Relaxed structures from a DFT study of BCl adsorbed on Rh(211)

They can include metastable forms and reference structures, such as a clean host or a free molecule. Learned potentials proposed many of the starting structures, and made any amorphous part.

A slab (BClRh72), relaxed in rev-vdW-DF2 with the first 36 atoms held:
74
Lattice="10.4379 0 0 -2.0876 10.227 0 0 0 22.5" pbc="T T F"
Rh 9.394 0.852 6
Rh 7.307 2.557 6
Rh 5.219 4.261 6
Rh 3.131 5.966 6
Rh 1.044 7.67 6
Rh -1.044 9.375 6
Rh 3.479 0 6.778
Rh 1.392 1.704 6.778
Rh -0.696 3.409 6.778
Rh 7.654 5.114 6.778
Rh 5.567 6.818 6.778
Rh 3.479 8.523 6.778
Rh 5.915 0.852 7.556
Rh 3.827 2.557 7.556
Rh 1.74 4.261 7.556
Rh -0.348 5.966 7.556
Rh 8.002 7.67 7.556
Rh 5.915 9.375 7.556
Rh 0 0 8.334
Rh 8.35 1.704 8.334
Rh 6.263 3.409 8.334
Rh 4.175 5.114 8.334
Rh 2.088 6.818 8.334
Rh 0 8.523 8.334
Rh 2.436 0.852 9.112
Rh 0.348 2.557 9.112
Rh 8.698 4.261 9.112
Rh 6.611 5.966 9.112
Rh 4.523 7.67 9.112
Rh 2.436 9.375 9.112
Rh 6.959 0 9.89
Rh 4.871 1.704 9.89
Rh 2.783 3.409 9.89
Rh 0.696 5.114 9.89
Rh -1.392 6.818 9.89
Rh 6.959 8.523 9.89
Rh 3.127 5.948 10.631
Rh 1.034 7.658 10.642
Rh -1.061 9.367 10.631
Rh 9.38 0.839 10.655
Rh 7.292 2.539 10.658
Rh 5.209 4.244 10.655
Rh 1.373 1.682 11.393
Rh 9.72 3.382 11.401
Rh 7.632 5.087 11.401
Rh 5.549 6.795 11.393
Rh 3.453 8.496 11.409
Rh 1.371 10.196 11.409
Rh 5.898 0.831 12.192
Rh 3.823 2.556 12.178
Rh 1.736 4.265 12.181
Rh -0.358 5.954 12.169
Rh 8.006 7.667 12.181
Rh 5.915 9.37 12.178
Rh 8.348 1.706 13.039
Rh 6.265 3.407 13.039
Rh 4.165 5.114 13.028
Rh 2.099 6.819 13.032
Rh -0.002 8.534 13.032
Rh -2.085 10.217 13.028
Rh 2.421 0.868 13.697
Rh 0.334 2.527 13.689
Rh 8.695 4.257 13.703
Rh 6.584 5.946 13.689
Rh 4.542 7.66 13.697
Rh 2.439 9.379 13.782
Rh 4.841 1.695 14.419
Rh 2.734 3.377 14.416
Rh 0.679 5.111 14.44
Rh 9.046 6.801 14.44
Rh 6.937 8.467 14.416
Rh 4.867 10.196 14.419
B 0.732 7.289 14.635
Cl 1.515 8.25 16.011

A slab (BClRh72), relaxed in rev-vdW-DF2 with the first 36 atoms held:
74
Lattice="10.4379 0 0 -2.0876 10.227 0 0 0 22.5" pbc="T T F"
Rh 9.394 0.852 6
Rh 7.307 2.557 6
Rh 5.219 4.261 6
Rh 3.131 5.966 6
Rh 1.044 7.67 6
Rh -1.044 9.375 6
Rh 3.479 0 6.778
Rh 1.392 1.704 6.778
Rh -0.696 3.409 6.778
Rh 7.654 5.114 6.778
Rh 5.567 6.818 6.778
Rh 3.479 8.523 6.778
Rh 5.915 0.852 7.556
Rh 3.827 2.557 7.556
Rh 1.74 4.261 7.556
Rh -0.348 5.966 7.556
Rh 8.002 7.67 7.556
Rh 5.915 9.375 7.556
Rh 0 0 8.334
Rh 8.35 1.704 8.334
Rh 6.263 3.409 8.334
Rh 4.175 5.114 8.334
Rh 2.088 6.818 8.334
Rh 0 8.523 8.334
Rh 2.436 0.852 9.112
Rh 0.348 2.557 9.112
Rh 8.698 4.261 9.112
Rh 6.611 5.966 9.112
Rh 4.523 7.67 9.112
Rh 2.436 9.375 9.112
Rh 6.959 0 9.89
Rh 4.871 1.704 9.89
Rh 2.783 3.409 9.89
Rh 0.696 5.114 9.89
Rh -1.392 6.818 9.89
Rh 6.959 8.523 9.89
Rh 7.302 2.538 10.631
Rh 5.209 4.249 10.643
Rh 3.114 5.958 10.632
Rh 9.384 0.835 10.655
Rh 1.029 7.657 10.655
Rh -1.058 9.357 10.658
Rh 1.37 1.678 11.401
Rh 9.724 3.386 11.393
Rh 7.628 5.087 11.409
Rh 5.546 6.787 11.409
Rh 3.46 8.5 11.394
Rh 1.37 10.2 11.401
Rh 5.911 0.856 12.181
Rh 3.818 2.545 12.169
Rh 1.744 4.258 12.182
Rh -0.348 5.962 12.178
Rh 7.986 7.65 12.191
Rh 5.911 9.374 12.178
Rh 8.34 1.705 13.028
Rh 6.274 3.41 13.033
Rh 4.174 5.125 13.033
Rh 2.09 6.808 13.028
Rh -0.002 8.524 13.04
Rh -2.086 10.226 13.04
Rh 2.432 0.848 13.703
Rh 0.322 2.537 13.689
Rh 8.717 4.251 13.697
Rh 4.51 7.686 13.697
Rh 2.421 9.345 13.689
Rh 6.613 5.969 13.78
Rh 4.855 1.701 14.44
Rh 2.784 3.393 14.44
Rh 0.673 5.059 14.416
Rh 9.042 6.787 14.419
Rh 6.929 8.512 14.419
Rh 4.821 10.194 14.416
B 4.909 3.881 14.635
Cl 5.682 4.828 16.021

A slab (BClRh72), relaxed in rev-vdW-DF2 with the first 36 atoms held:
74
Lattice="10.4379 0 0 -2.0876 10.227 0 0 0 22.5" pbc="T T F"
Rh 9.394 0.852 6
Rh 7.307 2.557 6
Rh 5.219 4.261 6
Rh 3.131 5.966 6
Rh 1.044 7.67 6
Rh -1.044 9.375 6
Rh 3.479 0 6.778
Rh 1.392 1.704 6.778
Rh -0.696 3.409 6.778
Rh 7.654 5.114 6.778
Rh 5.567 6.818 6.778
Rh 3.479 8.523 6.778
Rh 5.915 0.852 7.556
Rh 3.827 2.557 7.556
Rh 1.74 4.261 7.556
Rh -0.348 5.966 7.556
Rh 8.002 7.67 7.556
Rh 5.915 9.375 7.556
Rh 0 0 8.334
Rh 8.35 1.704 8.334
Rh 6.263 3.409 8.334
Rh 4.175 5.114 8.334
Rh 2.088 6.818 8.334
Rh 0 8.523 8.334
Rh 2.436 0.852 9.112
Rh 0.348 2.557 9.112
Rh 8.698 4.261 9.112
Rh 6.611 5.966 9.112
Rh 4.523 7.67 9.112
Rh 2.436 9.375 9.112
Rh 6.959 0 9.89
Rh 4.871 1.704 9.89
Rh 2.783 3.409 9.89
Rh 0.696 5.114 9.89
Rh -1.392 6.818 9.89
Rh 6.959 8.523 9.89
Rh 7.304 2.554 10.642
Rh 3.131 5.941 10.631
Rh -1.068 9.37 10.631
Rh 9.381 0.84 10.654
Rh 5.211 4.245 10.655
Rh 1.034 7.658 10.651
Rh 1.374 1.68 11.398
Rh 9.725 3.388 11.398
Rh 7.638 5.092 11.398
Rh 5.547 6.796 11.398
Rh 3.453 8.501 11.413
Rh 1.376 10.197 11.414
Rh 5.925 0.864 12.166
Rh 3.83 2.554 12.177
Rh 1.732 4.272 12.184
Rh -0.357 5.955 12.184
Rh 8.014 7.664 12.185
Rh 5.912 9.378 12.177
Rh 0.002 0.006 13.031
Rh 8.347 1.704 13.039
Rh 6.263 3.406 13.038
Rh 4.181 5.118 13.032
Rh 2.107 6.791 13.063
Rh -0.031 8.535 13.063
Rh 2.42 0.871 13.707
Rh 0.339 2.557 13.693
Rh 8.684 4.242 13.702
Rh 6.612 5.956 13.693
Rh 4.544 7.658 13.707
Rh 2.422 9.357 13.809
Rh 4.831 1.661 14.413
Rh 2.759 3.368 14.413
Rh 6.923 8.49 14.413
Rh 4.837 10.179 14.413
Rh 0.68 5.041 14.456
Rh 8.979 6.788 14.456
B 1.192 7.855 14.579
Cl 0.624 7.159 16.184

A slab (BClRh72), relaxed in rev-vdW-DF2 with the first 36 atoms held:
74
Lattice="10.4379 0 0 -2.0876 10.227 0 0 0 22.5" pbc="T T F"
Rh 9.394 0.852 6
Rh 7.307 2.557 6
Rh 5.219 4.261 6
Rh 3.131 5.966 6
Rh 1.044 7.67 6
Rh -1.044 9.375 6
Rh 3.479 0 6.778
Rh 1.392 1.704 6.778
Rh -0.696 3.409 6.778
Rh 7.654 5.114 6.778
Rh 5.567 6.818 6.778
Rh 3.479 8.523 6.778
Rh 5.915 0.852 7.556
Rh 3.827 2.557 7.556
Rh 1.74 4.261 7.556
Rh -0.348 5.966 7.556
Rh 8.002 7.67 7.556
Rh 5.915 9.375 7.556
Rh 0 0 8.334
Rh 8.35 1.704 8.334
Rh 6.263 3.409 8.334
Rh 4.175 5.114 8.334
Rh 2.088 6.818 8.334
Rh 0 8.523 8.334
Rh 2.436 0.852 9.112
Rh 0.348 2.557 9.112
Rh 8.698 4.261 9.112
Rh 6.611 5.966 9.112
Rh 4.523 7.67 9.112
Rh 2.436 9.375 9.112
Rh 6.959 0 9.89
Rh 4.871 1.704 9.89
Rh 2.783 3.409 9.89
Rh 0.696 5.114 9.89
Rh -1.392 6.818 9.89
Rh 6.959 8.523 9.89
Rh 9.39 0.838 10.651
Rh 7.294 2.55 10.651
Rh 5.206 4.248 10.656
Rh 3.125 5.959 10.651
Rh 1.038 7.662 10.651
Rh -1.054 9.359 10.656
Rh 1.365 1.681 11.397
Rh 9.725 3.388 11.408
Rh 7.637 5.083 11.397
Rh 5.55 6.793 11.397
Rh 3.461 8.5 11.393
Rh 1.37 10.205 11.397
Rh 5.914 0.848 12.182
Rh 3.821 2.554 12.175
Rh 1.734 4.271 12.173
Rh -0.338 5.962 12.173
Rh 8.001 7.664 12.175
Rh 5.911 9.373 12.182
Rh 8.324 1.672 13.042
Rh 6.24 3.414 13.028
Rh 4.171 5.117 13.041
Rh 2.086 6.816 13.048
Rh 0.004 8.519 13.041
Rh -2.078 10.206 13.028
Rh 2.425 0.842 13.698
Rh 6.602 5.953 13.698
Rh 4.512 7.662 13.695
Rh 2.43 9.362 13.695
Rh 0.374 2.535 13.773
Rh 8.672 4.283 13.772
Rh 4.831 1.661 14.414
Rh 2.761 3.37 14.415
Rh 0.69 5.106 14.427
Rh 9.012 6.788 14.415
Rh 6.924 8.475 14.415
Rh 4.828 10.175 14.443
B 8.999 2.5 14.807
Cl 8.633 2.058 16.472
